Relaxed structures from a DFT study of an adlayer of atomic O on Si-terminated hexagonal MoSi2(10-11)

They can include metastable forms and reference structures, such as a clean host or a free molecule. Learned potentials proposed many of the starting structures, and made any amorphous part.

A slab (Mo18O18Si42), relaxed in rev-vdW-DF2 with the first 27 atoms held:
78
Lattice="10.3614 0 0 -1.1248 10.3002 0 0 0 22.5" pbc="T T F"
Si 4.466 0.665 6
Si 9.451 2.389 6.018
Si 7.545 4.098 6
Si 2.169 5.822 6.018
Si 0.262 7.532 6
Si 5.248 9.255 6.018
Si 1.502 1.751 6.596
Si 4.58 5.184 6.596
Si 7.659 8.617 6.596
Si 7.383 1.099 7.139
Mo 5.476 2.832 7.148
Si 0.1 4.532 7.139
Mo 8.555 6.265 7.148
Si 3.179 7.965 7.139
Mo 1.273 9.699 7.148
Mo 9.818 0.487 7.717
Mo 2.536 3.92 7.717
Mo 5.614 7.354 7.717
Si 3.408 1.566 8.296
Mo 8.417 3.292 8.287
Si 6.487 4.999 8.296
Mo 1.134 6.726 8.287
Si -0.796 8.433 8.296
Mo 4.213 10.159 8.287
Si 0.491 2.657 8.839
Si 3.57 6.09 8.839
Si 6.649 9.524 8.839
Si 1.389 0.339 9.325
Si 4.486 3.79 9.307
Si 9.404 5.51 9.436
Si 7.558 7.189 9.363
Si 2.144 8.987 9.396
Si 6.35 2.141 9.467
Si 1.365 4.894 10.036
Si 4.5 8.401 10.036
Si 8.677 1.49 10.157
Mo 2.339 2.518 10.45
Mo 5.372 5.993 10.526
Si 4.206 0.767 10.556
Si 0.013 7.543 10.584
Si 7.304 4.157 10.676
Mo 8.508 9.372 10.698
Mo 6.58 0.255 11.096
Mo 2.506 7.068 11.112
Mo 9.731 3.596 11.187
Si 3.296 4.694 11.466
Si 6.433 8.118 11.538
Si 0.375 1.303 11.59
Mo 1.117 9.938 11.61
Mo 5.14 3.133 11.653
Mo 8.306 6.377 11.671
O 4.22 6.657 12.39
O 2.63 8.732 12.406
O 4.629 10.233 12.853
O 0.638 4.418 13.064
Si 1.208 6.034 13.079
O 4.304 2.348 13.229
O 6.36 8.433 13.18
Si 7.477 9.692 13.159
Si 8.323 2.599 13.335
O 7.46 5.7 13.274
Si -0.771 8.383 13.304
O 8.072 0.932 13.389
Si 6.146 4.707 13.437
O 0.508 9.313 13.434
Si 3.087 1.293 13.503
O -0.285 6.784 13.511
Si 0.532 2.849 13.603
Si 3.52 9.364 13.663
O 6.896 3.261 13.886
Si 3.946 6.546 14.031
O 1.864 2.189 14.247
O 2.385 6.02 14.274
O 8.491 9.079 14.325
O 3.755 0.151 14.517
O 9.536 2.753 14.508
O 5.098 5.469 14.508
O 3.996 8.088 14.592

A slab (Mo18O18Si42), relaxed in rev-vdW-DF2 with the first 27 atoms held:
78
Lattice="10.3614 0 0 -1.1248 10.3002 0 0 0 22.5" pbc="T T F"
Si 4.466 0.665 6
Si 9.451 2.389 6.018
Si 7.545 4.098 6
Si 2.169 5.822 6.018
Si 0.262 7.532 6
Si 5.248 9.255 6.018
Si 1.502 1.751 6.596
Si 4.58 5.184 6.596
Si 7.659 8.617 6.596
Si 7.383 1.099 7.139
Mo 5.476 2.832 7.148
Si 0.1 4.532 7.139
Mo 8.555 6.265 7.148
Si 3.179 7.965 7.139
Mo 1.273 9.699 7.148
Mo 9.818 0.487 7.717
Mo 2.536 3.92 7.717
Mo 5.614 7.354 7.717
Si 3.408 1.566 8.296
Mo 8.417 3.292 8.287
Si 6.487 4.999 8.296
Mo 1.134 6.726 8.287
Si -0.796 8.433 8.296
Mo 4.213 10.159 8.287
Si 0.491 2.657 8.839
Si 3.57 6.09 8.839
Si 6.649 9.524 8.839
Si 4.526 3.789 9.289
Si 1.431 0.333 9.38
Si 9.376 5.535 9.449
Si 7.523 7.258 9.407
Si 2.18 8.979 9.418
Si 6.359 2.115 9.455
Si 4.535 8.329 10.016
Si 8.647 1.484 10.068
Si 1.366 4.906 10.082
Mo 2.424 2.53 10.433
Mo 5.419 5.96 10.485
Mo 8.631 9.464 10.465
Si 4.267 0.75 10.635
Si 0.004 7.583 10.63
Si 7.323 4.175 10.698
Mo 6.686 0.151 11.026
Mo 9.77 3.569 11.096
Mo 2.409 7.056 11.105
Si 0.31 1.321 11.443
Si 3.446 4.699 11.393
Mo 5.288 3.037 11.643
Mo 8.296 6.467 11.638
Mo 1.315 9.835 11.733
Si 6.064 8.134 12.116
O 5.203 6.72 12.659
O 2.582 8.443 12.791
O 1.097 1.121 12.938
O 5.055 9.343 12.894
Si 8.347 9.472 12.941
O 1.27 3.946 13.237
O 7.888 5.363 13.233
Si -0.323 7.3 13.191
O 7.314 8.142 13.245
O 4.926 2.05 13.296
Si 1.869 5.53 13.268
O 8.747 0.514 13.636
Si 8.888 2.204 13.587
Si 6.722 4.243 13.555
Si 3.69 1.058 13.704
O -0.622 8.826 13.774
Si 3.776 8.892 13.863
Si 1.236 2.457 13.983
O 0.738 6.449 14.104
O 7.545 2.933 14.211
O 3.214 5.452 14.219
Si 4.67 6.193 14.172
O 2.654 2.017 14.638
O -0.217 2.451 14.705
O 5.756 5.093 14.674
O 3.205 10.167 14.687
O 4.346 7.684 14.823

A slab (Mo18O22Si42), relaxed in rev-vdW-DF2 with the first 27 atoms held:
82
Lattice="10.3614 0 0 -1.1248 10.3002 0 0 0 22.5" pbc="T T F"
Si 4.466 0.665 6
Si 9.451 2.389 6.018
Si 7.545 4.098 6
Si 2.169 5.822 6.018
Si 0.262 7.532 6
Si 5.248 9.255 6.018
Si 1.502 1.751 6.596
Si 4.58 5.184 6.596
Si 7.659 8.617 6.596
Si 7.383 1.099 7.139
Mo 5.476 2.832 7.148
Si 0.1 4.532 7.139
Mo 8.555 6.265 7.148
Si 3.179 7.965 7.139
Mo 1.273 9.699 7.148
Mo 9.818 0.487 7.717
Mo 2.536 3.92 7.717
Mo 5.614 7.354 7.717
Si 3.408 1.566 8.296
Mo 8.417 3.292 8.287
Si 6.487 4.999 8.296
Mo 1.134 6.726 8.287
Si -0.796 8.433 8.296
Mo 4.213 10.159 8.287
Si 0.491 2.657 8.839
Si 3.57 6.09 8.839
Si 6.649 9.524 8.839
Si 1.393 0.363 9.271
Si 4.479 3.792 9.329
Si 7.518 7.267 9.313
Si 6.347 2.078 9.411
Si 9.394 5.499 9.372
Si 2.194 8.991 9.389
Si 8.644 1.432 10.12
Si 1.393 4.96 10.153
Si 4.582 8.384 10.19
Si 7.299 4.086 10.523
Mo 5.512 5.88 10.453
Si -0.017 7.51 10.483
Mo 8.649 9.328 10.535
Si 4.173 0.751 10.593
Mo 2.252 2.583 10.582
Mo 2.33 7.159 11.132
Mo 6.526 0.301 11.244
Mo 9.706 3.72 11.215
Mo 8.136 6.445 11.492
Mo 0.985 9.942 11.472
Si 0.213 1.344 11.583
Mo 5.186 2.974 11.618
Si 3.522 4.821 11.665
O 9.695 5.492 12.401
O 6.773 1.934 12.543
O 6.412 5.679 12.528
O 2.187 8.683 12.544
O -0.593 9.035 12.51
O 3.499 6.241 12.727
Si 6.774 8.058 12.706
O 7.078 9.717 12.824
Si 1.453 3.452 12.966
Si 0.727 6.22 12.972
O 4.419 9.923 12.977
O 8.951 3.289 13.058
O 10.183 1.097 13.168
O 4.309 2.119 13.201
Si 2.953 1.272 13.448
O 8.117 7.36 13.527
Si 5.742 4.53 13.566
O 1.419 4.905 13.733
Si 7.694 2.575 13.75
O 5.59 7.764 13.752
Si 3.163 9.285 13.754
Si 9.435 8.274 13.911
Si 9.109 0.246 14.006
O 1.905 2.385 14.125
Si 4.32 6.818 14.073
O 0.275 7.242 14.238
O 3.345 0.076 14.543
O 6.787 3.695 14.525
O 8.144 1.318 14.744
O 4.84 5.405 14.684
O 3.353 7.945 14.736
O 8.793 9.427 14.909

A slab (Mo18O22Si42), relaxed in rev-vdW-DF2 with the first 27 atoms held:
82
Lattice="10.3614 0 0 -1.1248 10.3002 0 0 0 22.5" pbc="T T F"
Si 4.466 0.665 6
Si 9.451 2.389 6.018
Si 7.545 4.098 6
Si 2.169 5.822 6.018
Si 0.262 7.532 6
Si 5.248 9.255 6.018
Si 1.502 1.751 6.596
Si 4.58 5.184 6.596
Si 7.659 8.617 6.596
Si 7.383 1.099 7.139
Mo 5.476 2.832 7.148
Si 0.1 4.532 7.139
Mo 8.555 6.265 7.148
Si 3.179 7.965 7.139
Mo 1.273 9.699 7.148
Mo 9.818 0.487 7.717
Mo 2.536 3.92 7.717
Mo 5.614 7.354 7.717
Si 3.408 1.566 8.296
Mo 8.417 3.292 8.287
Si 6.487 4.999 8.296
Mo 1.134 6.726 8.287
Si -0.796 8.433 8.296
Mo 4.213 10.159 8.287
Si 0.491 2.657 8.839
Si 3.57 6.09 8.839
Si 6.649 9.524 8.839
Si 1.365 0.322 9.305
Si 4.486 3.776 9.329
Si 6.365 2.139 9.377
Si 9.392 5.543 9.353
Si 7.481 7.241 9.372
Si 2.196 8.977 9.401
Si 8.699 1.401 10.044
Si 1.402 4.877 10.092
Si 4.63 8.406 10.194
Si 4.244 0.755 10.525
Si 7.366 4.114 10.508
Mo 5.478 5.826 10.52
Si 0.034 7.556 10.526
Mo 8.553 9.271 10.521
Mo 2.354 2.449 10.59
Mo 6.596 0.413 11.121
Mo 9.777 3.673 11.119
Mo 2.371 7.138 11.198
Mo 1.038 10.004 11.537
Mo 5.257 3.034 11.581
Si 3.37 4.82 11.636
Mo 8.278 6.456 11.588
Si 0.093 1.206 11.715
O -0.554 5.33 12.284
O 2.568 8.836 12.422
O 8.448 8.299 12.541
O 7.129 2.138 12.597
O 5.643 4.797 12.567
O 3.405 6.06 12.929
Si 6.163 9.17 12.883
Si 0.725 6.143 13.044
O 5.579 7.623 12.975
O 9.664 0.842 13.142
O 4.244 2.473 13.25
O 4.717 10.065 13.216
O 0.298 9.509 13.313
Si 2.947 1.51 13.453
Si 0.541 3.321 13.514
O 7.69 5.996 13.503
Si -0.809 8.491 13.832
Si 3.288 9.425 13.77
O 1.254 4.783 13.853
Si 4.464 6.882 13.937
Si 6.47 5.083 13.984
O 1.63 2.245 14.149
Si 7.839 2.547 14.056
O 9.346 3.265 14.072
O -0.054 7.087 14.171
Si 7.64 10.289 14.243
O 3.544 0.299 14.464
O 6.871 3.689 14.721
O 3.642 8.091 14.682
O 5.306 5.871 14.884
O 7.996 1.209 15.028
O 8.652 9.223 15.008

A slab (Mo18O22Si42), relaxed in rev-vdW-DF2 with the first 27 atoms held:
82
Lattice="10.3614 0 0 -1.1248 10.3002 0 0 0 22.5" pbc="T T F"
Si 4.466 0.665 6
Si 9.451 2.389 6.018
Si 7.545 4.098 6
Si 2.169 5.822 6.018
Si 0.262 7.532 6
Si 5.248 9.255 6.018
Si 1.502 1.751 6.596
Si 4.58 5.184 6.596
Si 7.659 8.617 6.596
Si 7.383 1.099 7.139
Mo 5.476 2.832 7.148
Si 0.1 4.532 7.139
Mo 8.555 6.265 7.148
Si 3.179 7.965 7.139
Mo 1.273 9.699 7.148
Mo 9.818 0.487 7.717
Mo 2.536 3.92 7.717
Mo 5.614 7.354 7.717
Si 3.408 1.566 8.296
Mo 8.417 3.292 8.287
Si 6.487 4.999 8.296
Mo 1.134 6.726 8.287
Si -0.796 8.433 8.296
Mo 4.213 10.159 8.287
Si 0.491 2.657 8.839
Si 3.57 6.09 8.839
Si 6.649 9.524 8.839
Si 1.378 0.356 9.287
Si 4.474 3.77 9.328
Si 9.455 5.515 9.324
Si 7.543 7.258 9.263
Si 6.36 2.08 9.414
Si 2.172 8.964 9.414
Si 8.701 1.499 10.138
Si 1.411 4.912 10.173
Si 4.525 8.384 10.225
Si 7.328 4.069 10.45
Mo 8.51 9.411 10.447
Mo 5.502 5.894 10.472
Si 4.222 0.812 10.593
Mo 2.39 2.536 10.555
Si -0.075 7.607 10.587
Mo 9.754 3.716 11.165
Mo 6.59 0.329 11.256
Mo 2.277 7.15 11.25
Mo 8.162 6.265 11.38
Mo 1.06 9.982 11.504
Mo 5.303 3.134 11.627
Si 3.445 4.84 11.632
Si 0.275 1.249 11.716
Si 6.522 8.121 11.98
O 9.575 5.318 12.482
O 6.999 9.703 12.531
O 7.019 2.197 12.615
O 2.196 8.772 12.626
O 6.592 5.127 12.755
O 3.366 6.03 12.938
O 8.028 7.59 12.884
O 4.48 10.133 13.018
Si 0.552 6.176 13.12
O 5.501 7.623 13.15
O 10.19 0.64 13.265
O 4.287 2.55 13.318
Si 2.988 1.583 13.479
Si 0.52 3.361 13.549
Si 3.231 9.45 13.756
O 1.109 4.85 13.973
Si 4.368 6.853 13.999
Si 7.78 10.226 13.962
Si 7.766 2.514 14.059
O 9.314 3.128 14.06
O 1.687 2.363 14.159
O -0.185 7.182 14.264
Si 6.599 5.166 14.409
Si 8.578 7.449 14.42
O 3.41 0.296 14.472
O 7.981 1.014 14.739
O 3.555 8.1 14.689
O 6.906 3.63 14.907
O 5.127 5.742 14.923
O 8.177 8.967 14.94
O 7.74 6.2 15.049

A slab (Mo18O22Si42), relaxed in rev-vdW-DF2 with the first 27 atoms held:
82
Lattice="10.3614 0 0 -1.1248 10.3002 0 0 0 22.5" pbc="T T F"
Si 4.466 0.665 6
Si 9.451 2.389 6.018
Si 7.545 4.098 6
Si 2.169 5.822 6.018
Si 0.262 7.532 6
Si 5.248 9.255 6.018
Si 1.502 1.751 6.596
Si 4.58 5.184 6.596
Si 7.659 8.617 6.596
Si 7.383 1.099 7.139
Mo 5.476 2.832 7.148
Si 0.1 4.532 7.139
Mo 8.555 6.265 7.148
Si 3.179 7.965 7.139
Mo 1.273 9.699 7.148
Mo 9.818 0.487 7.717
Mo 2.536 3.92 7.717
Mo 5.614 7.354 7.717
Si 3.408 1.566 8.296
Mo 8.417 3.292 8.287
Si 6.487 4.999 8.296
Mo 1.134 6.726 8.287
Si -0.796 8.433 8.296
Mo 4.213 10.159 8.287
Si 0.491 2.657 8.839
Si 3.57 6.09 8.839
Si 6.649 9.524 8.839
Si 1.391 0.399 9.271
Si 4.462 3.791 9.343
Si 9.424 5.504 9.333
Si 7.533 7.269 9.286
Si 6.356 2.07 9.373
Si 2.179 8.935 9.374
Si 8.688 1.437 10.085
Si 1.456 4.908 10.224
Si 4.568 8.439 10.267
Si 4.21 0.647 10.522
Si 7.296 4.082 10.489
Mo 5.489 5.885 10.516
Si -0.029 7.505 10.497
Mo 8.598 9.334 10.505
Mo 2.443 2.509 10.569
Mo 9.738 3.719 11.146
Mo 2.284 7.212 11.231
Mo 6.538 0.416 11.277
Mo 5.139 2.907 11.504
Mo 8.145 6.419 11.47
Mo 0.875 9.951 11.461
Si 0.095 1.337 11.786
Si 3.616 4.993 11.922
O 9.617 5.378 12.418
Si 6.73 8.143 12.419
O -0.727 9.021 12.429
O 3.25 2.293 12.538
O 6.964 2.279 12.612
O 6.559 5.503 12.629
O 2.196 8.824 12.624
O 6.971 9.794 12.667
Si 0.654 6.163 13.024
O 5.477 0.1 13.073
O 3.257 6.314 13.057
O 5.323 7.878 13.134
O 4.525 4.16 13.181
Si 2.338 1.262 13.436
Si 0.35 3.409 13.548
O 7.926 7.468 13.492
Si 9.153 0.384 13.712
Si 3.13 9.619 13.76
O 1.18 4.807 13.867
Si 5.821 4.873 13.942
Si 9.304 8.301 13.853
Si 7.693 2.68 14.029
O 9.154 3.45 14.107
Si 4.279 7.135 14.099
O 0.102 7.236 14.222
O 1.236 2.201 14.27
O 3.234 0.382 14.515
O 8.123 1.228 14.684
O 8.81 9.601 14.73
O 6.672 3.752 14.763
O 3.509 8.368 14.815
O 5.116 5.999 14.929

A slab (Mo18O23Si42), relaxed in rev-vdW-DF2 with the first 27 atoms held:
83
Lattice="10.3614 0 0 -1.1248 10.3002 0 0 0 22.5" pbc="T T F"
Si 4.466 0.665 6
Si 9.451 2.389 6.018
Si 7.545 4.098 6
Si 2.169 5.822 6.018
Si 0.262 7.532 6
Si 5.248 9.255 6.018
Si 1.502 1.751 6.596
Si 4.58 5.184 6.596
Si 7.659 8.617 6.596
Si 7.383 1.099 7.139
Mo 5.476 2.832 7.148
Si 0.1 4.532 7.139
Mo 8.555 6.265 7.148
Si 3.179 7.965 7.139
Mo 1.273 9.699 7.148
Mo 9.818 0.487 7.717
Mo 2.536 3.92 7.717
Mo 5.614 7.354 7.717
Si 3.408 1.566 8.296
Mo 8.417 3.292 8.287
Si 6.487 4.999 8.296
Mo 1.134 6.726 8.287
Si -0.796 8.433 8.296
Mo 4.213 10.159 8.287
Si 0.491 2.657 8.839
Si 3.57 6.09 8.839
Si 6.649 9.524 8.839
Si 1.386 0.37 9.265
Si 4.47 3.799 9.31
Si 7.515 7.264 9.299
Si 6.366 2.066 9.362
Si 9.402 5.483 9.376
Si 2.188 8.929 9.368
Si 8.659 1.46 10.152
Si 1.398 4.975 10.191
Si 4.571 8.409 10.244
Si 4.189 0.667 10.511
Si 7.294 4.089 10.504
Mo 5.466 5.854 10.51
Si -0.041 7.502 10.497
Mo 8.6 9.33 10.513
Mo 2.422 2.635 10.722
Mo 2.279 7.202 11.206
Mo 6.538 0.376 11.292
Mo 9.71 3.74 11.256
Mo 5.191 2.898 11.468
Mo 8.098 6.428 11.474
Mo 0.881 9.903 11.451
Si 0.212 1.364 11.674
Si 3.54 4.869 11.913
O 3.615 1.936 12.421
Si 6.714 8.242 12.386
O 9.622 5.521 12.453
O -0.74 9.078 12.508
O 6.482 5.5 12.558
O 2.147 8.755 12.628
O 6.594 2.02 12.67
O 6.9 9.849 12.872
Si 1.29 3.582 12.995
Si 0.622 6.286 13.044
O 3.303 6.281 12.951
O 4.324 10.178 13.005
O 8.807 3.347 13.09
O 5.348 7.816 13.112
O 10.05 1.135 13.228
O 4.499 4.075 13.17
Si 2.524 1.185 13.422
O 7.895 7.463 13.43
Si 7.585 2.659 13.824
Si 3.121 9.481 13.771
Si 5.797 4.833 13.889
O 1.269 4.982 13.855
Si 9.232 8.317 13.893
Si 4.297 7.059 14.045
Si 8.953 0.313 14.055
O 1.754 2.467 14.125
O 0.079 7.312 14.273
O 3.291 0.273 14.559
O 6.702 3.757 14.683
O 8.019 1.395 14.817
O 3.49 8.235 14.809
O 5.098 5.929 14.9
O 8.606 9.447 14.924

A slab (Mo18O23Si42), relaxed in rev-vdW-DF2 with the first 27 atoms held:
83
Lattice="10.3614 0 0 -1.1248 10.3002 0 0 0 22.5" pbc="T T F"
Si 4.466 0.665 6
Si 9.451 2.389 6.018
Si 7.545 4.098 6
Si 2.169 5.822 6.018
Si 0.262 7.532 6
Si 5.248 9.255 6.018
Si 1.502 1.751 6.596
Si 4.58 5.184 6.596
Si 7.659 8.617 6.596
Si 7.383 1.099 7.139
Mo 5.476 2.832 7.148
Si 0.1 4.532 7.139
Mo 8.555 6.265 7.148
Si 3.179 7.965 7.139
Mo 1.273 9.699 7.148
Mo 9.818 0.487 7.717
Mo 2.536 3.92 7.717
Mo 5.614 7.354 7.717
Si 3.408 1.566 8.296
Mo 8.417 3.292 8.287
Si 6.487 4.999 8.296
Mo 1.134 6.726 8.287
Si -0.796 8.433 8.296
Mo 4.213 10.159 8.287
Si 0.491 2.657 8.839
Si 3.57 6.09 8.839
Si 6.649 9.524 8.839
Si 1.399 0.381 9.263
Si 7.519 7.262 9.302
Si 6.351 2.062 9.376
Si 4.451 3.793 9.351
Si 9.416 5.492 9.368
Si 2.19 8.961 9.386
Si 8.658 1.453 10.145
Si 1.402 4.985 10.191
Si 4.569 8.405 10.219
Si 7.293 4.082 10.504
Mo 5.479 5.862 10.508
Si -0.018 7.506 10.492
Mo 8.623 9.326 10.515
Si 4.169 0.722 10.562
Mo 2.292 2.603 10.574
Mo 9.707 3.743 11.236
Mo 2.315 7.185 11.195
Mo 6.543 0.35 11.3
Mo 5.167 2.838 11.534
Mo 8.138 6.42 11.466
Mo 0.938 9.922 11.46
Si 0.23 1.359 11.636
Si 3.563 4.857 11.928
O 9.662 5.514 12.435
Si 6.778 8.229 12.405
O 6.559 5.468 12.549
O -0.682 9.073 12.502
O 6.707 2.009 12.631
O 2.2 8.743 12.595
O 4.111 1.866 12.883
O 6.972 9.836 12.868
Si 1.414 3.546 12.966
Si 0.671 6.259 13.028
O 3.325 6.285 12.96
O 4.415 10.082 13.016
O 8.888 3.343 13.083
O 5.399 7.759 13.069
O 10.127 1.135 13.206
O 4.547 4.142 13.182
Si 2.727 1.221 13.406
O 7.958 7.452 13.434
Si 7.657 2.646 13.811
O 1.302 4.942 13.828
Si 3.158 9.444 13.777
Si 5.871 4.837 13.893
Si 9.303 8.306 13.889
Si 9.037 0.308 14.043
Si 4.352 7.038 14.041
O 1.852 2.442 14.104
O 0.142 7.288 14.259
O 3.246 0.145 14.565
O 6.768 3.74 14.667
O 8.103 1.39 14.806
O 3.552 8.206 14.811
O 5.183 5.937 14.906
O 8.683 9.443 14.916

A slab (Mo18O23Si42), relaxed in rev-vdW-DF2 with the first 27 atoms held:
83
Lattice="10.3614 0 0 -1.1248 10.3002 0 0 0 22.5" pbc="T T F"
Si 4.466 0.665 6
Si 9.451 2.389 6.018
Si 7.545 4.098 6
Si 2.169 5.822 6.018
Si 0.262 7.532 6
Si 5.248 9.255 6.018
Si 1.502 1.751 6.596
Si 4.58 5.184 6.596
Si 7.659 8.617 6.596
Si 7.383 1.099 7.139
Mo 5.476 2.832 7.148
Si 0.1 4.532 7.139
Mo 8.555 6.265 7.148
Si 3.179 7.965 7.139
Mo 1.273 9.699 7.148
Mo 9.818 0.487 7.717
Mo 2.536 3.92 7.717
Mo 5.614 7.354 7.717
Si 3.408 1.566 8.296
Mo 8.417 3.292 8.287
Si 6.487 4.999 8.296
Mo 1.134 6.726 8.287
Si -0.796 8.433 8.296
Mo 4.213 10.159 8.287
Si 0.491 2.657 8.839
Si 3.57 6.09 8.839
Si 6.649 9.524 8.839
Si 1.379 0.39 9.293
Si 4.449 3.811 9.328
Si 7.493 7.266 9.299
Si 6.373 2.091 9.38
Si 9.411 5.462 9.384
Si 2.182 8.91 9.362
Si 8.696 1.477 10.143
Si 1.447 4.942 10.21
Si 4.591 8.411 10.262
Si 4.191 0.622 10.513
Mo 2.445 2.477 10.507
Si 7.341 4.118 10.541
Mo 5.463 5.865 10.526
Si -0.002 7.455 10.471
Mo 8.639 9.345 10.556
Mo 6.517 0.384 11.257
Mo 9.801 3.687 11.316
Mo 2.29 7.229 11.281
Mo 8.15 6.453 11.433
Mo 0.84 9.783 11.442
Mo 5.145 2.95 11.483
Si 0.134 1.377 12
Si 3.472 4.875 12.113
O 3.541 2.009 12.459
O 9.598 5.647 12.544
O -0.838 8.806 12.462
O 6.629 2.131 12.644
O 6.559 5.662 12.639
Si 6.878 8.119 12.743
O 2.173 8.849 12.719
O 6.981 9.817 12.751
O 1.469 0.724 13.035
O 4.384 10.265 13.005
O 8.944 3.341 13.125
O 3.325 6.365 13.053
O 5.334 7.889 13.103
Si 1.524 3.902 13.196
O 4.637 4.114 13.235
Si 0.578 6.437 13.183
Si 9.121 0.517 13.738
Si 2.708 1.538 13.772
Si 7.633 2.731 13.799
Si 3.196 9.589 13.81
Si 5.895 4.937 13.944
O 1.143 5.202 14.122
Si 4.332 7.147 14.115
O 7.803 7.672 14.072
Si 9.243 8.457 14.065
O 1.965 2.821 14.416
O 0.129 7.505 14.416
O 3.49 0.441 14.667
O 8.132 1.431 14.672
O 6.832 3.855 14.699
O 8.896 9.883 14.781
O 3.566 8.359 14.868
O 5.154 6.013 14.95

A slab (Mo18O25Si42), relaxed in rev-vdW-DF2 with the first 27 atoms held:
85
Lattice="10.3614 0 0 -1.1248 10.3002 0 0 0 22.5" pbc="T T F"
Si 4.466 0.665 6
Si 9.451 2.389 6.018
Si 7.545 4.098 6
Si 2.169 5.822 6.018
Si 0.262 7.532 6
Si 5.248 9.255 6.018
Si 1.502 1.751 6.596
Si 4.58 5.184 6.596
Si 7.659 8.617 6.596
Si 7.383 1.099 7.139
Mo 5.476 2.832 7.148
Si 0.1 4.532 7.139
Mo 8.555 6.265 7.148
Si 3.179 7.965 7.139
Mo 1.273 9.699 7.148
Mo 9.818 0.487 7.717
Mo 2.536 3.92 7.717
Mo 5.614 7.354 7.717
Si 3.408 1.566 8.296
Mo 8.417 3.292 8.287
Si 6.487 4.999 8.296
Mo 1.134 6.726 8.287
Si -0.796 8.433 8.296
Mo 4.213 10.159 8.287
Si 0.491 2.657 8.839
Si 3.57 6.09 8.839
Si 6.649 9.524 8.839
Si 6.371 2.141 9.314
Si 4.403 3.803 9.357
Si 9.491 5.532 9.385
Si 2.161 8.965 9.386
Si 1.385 0.374 9.451
Si 7.508 7.193 9.465
Si 8.752 1.446 10.05
Si 4.511 8.313 10.03
Si 1.51 4.936 10.12
Mo 2.383 2.53 10.443
Si 7.395 4.115 10.489
Mo 8.465 9.341 10.522
Si 4.196 0.711 10.571
Si 0.021 7.598 10.582
Mo 5.46 5.794 10.726
Mo 6.592 0.319 10.98
Mo 9.704 3.634 11.137
Mo 2.452 7.136 11.096
Mo 5.3 2.981 11.446
Mo 8.447 6.233 11.603
Mo 1.145 9.73 11.661
O 6.722 1.769 12.442
O -0.219 5.275 12.433
Si 6.85 8.579 12.405
O 5.755 7.204 12.522
O 1.593 2.83 12.615
O 5.412 4.664 12.62
O 2.919 8.803 12.563
O 7.931 9.963 12.743
Si 1.12 1.223 12.822
O 9.057 2.796 12.865
Si 3.289 5.538 12.906
O 5.501 9.582 12.926
O 4.257 2.491 13.068
O 7.877 5.158 13.183
O 1.852 6.486 13.211
O 0.133 8.682 13.199
O 7.998 7.608 13.28
O 2.562 0.556 13.438
Si 7.738 2.252 13.651
Si 4.031 9.292 13.668
Si 0.502 5.721 13.826
Si 2.357 3.661 13.945
Si 6.551 4.733 13.896
Si 4.885 6.735 13.949
Si 3.741 1.45 14.148
Si 9.368 8.07 14.133
O 0.276 1.186 14.215
Si 9.381 0.176 14.305
O 4.794 0.302 14.593
O 6.817 3.278 14.557
O 8.091 1.056 14.731
O 1.078 4.438 14.662
O 4.423 8.098 14.714
O -0.398 6.685 14.785
O 5.875 5.829 14.903
O 2.895 2.538 15.069
O 8.67 9.156 15.178

A slab (Mo18O25Si42), relaxed in rev-vdW-DF2 with the first 27 atoms held:
85
Lattice="10.3614 0 0 -1.1248 10.3002 0 0 0 22.5" pbc="T T F"
Si 4.466 0.665 6
Si 9.451 2.389 6.018
Si 7.545 4.098 6
Si 2.169 5.822 6.018
Si 0.262 7.532 6
Si 5.248 9.255 6.018
Si 1.502 1.751 6.596
Si 4.58 5.184 6.596
Si 7.659 8.617 6.596
Si 7.383 1.099 7.139
Mo 5.476 2.832 7.148
Si 0.1 4.532 7.139
Mo 8.555 6.265 7.148
Si 3.179 7.965 7.139
Mo 1.273 9.699 7.148
Mo 9.818 0.487 7.717
Mo 2.536 3.92 7.717
Mo 5.614 7.354 7.717
Si 3.408 1.566 8.296
Mo 8.417 3.292 8.287
Si 6.487 4.999 8.296
Mo 1.134 6.726 8.287
Si -0.796 8.433 8.296
Mo 4.213 10.159 8.287
Si 0.491 2.657 8.839
Si 3.57 6.09 8.839
Si 6.649 9.524 8.839
Si 1.345 0.401 9.322
Si 4.458 3.812 9.329
Si 2.139 8.974 9.349
Si 6.374 2.081 9.379
Si 9.401 5.51 9.41
Si 7.512 7.264 9.446
Si 8.737 1.444 10.143
Si 1.434 4.909 10.11
Si 4.533 8.356 10.108
Si 4.222 0.644 10.492
Mo 2.467 2.472 10.51
Si 7.311 4.091 10.508
Mo 5.497 5.888 10.54
Mo 8.665 9.327 10.525
Si 0.038 7.43 10.588
Mo 6.551 0.295 11.147
Mo 9.668 3.652 11.091
Mo 2.39 7.317 11.231
Mo 5.139 2.936 11.482
Mo 0.893 9.854 11.451
Mo 8.28 6.317 11.601
Si 3.323 4.872 12.071
O 3.63 1.979 12.512
O -0.707 9.132 12.496
O 6.553 5.607 12.568
O 6.588 2.025 12.736
O 1.948 4.106 12.749
Si 0.081 1.899 12.755
O 2.065 8.711 12.755
O 4.275 10.084 12.833
O 8.679 3.591 12.914
O 5.161 7.675 12.902
Si 6.256 8.901 12.864
O 9.196 0.846 13.041
O 1.506 0.982 13.118
O 3.055 6.308 13.083
O 4.528 4.194 13.162
O 7.666 7.922 13.25
Si 7.569 2.801 13.805
Si -0.321 6.05 13.75
Si 3.134 9.507 13.775
Si 2.869 1.621 13.893
Si 5.808 4.976 13.869
Si 9.035 8.622 13.91
Si 4.185 7.083 14.043
O 0.209 2.729 14.214
Si 1.401 3.809 14.272
O 6.27 9.683 14.35
Si 8.622 0.418 14.536
O -0.408 7.463 14.598
O 3.532 0.366 14.67
O 6.733 3.939 14.664
O 0.748 5.232 14.749
O 2.611 2.889 14.926
O 5.059 6.016 14.9
O 3.538 8.317 14.851
O 8.077 1.84 15.078
O 8.735 9.759 15.068
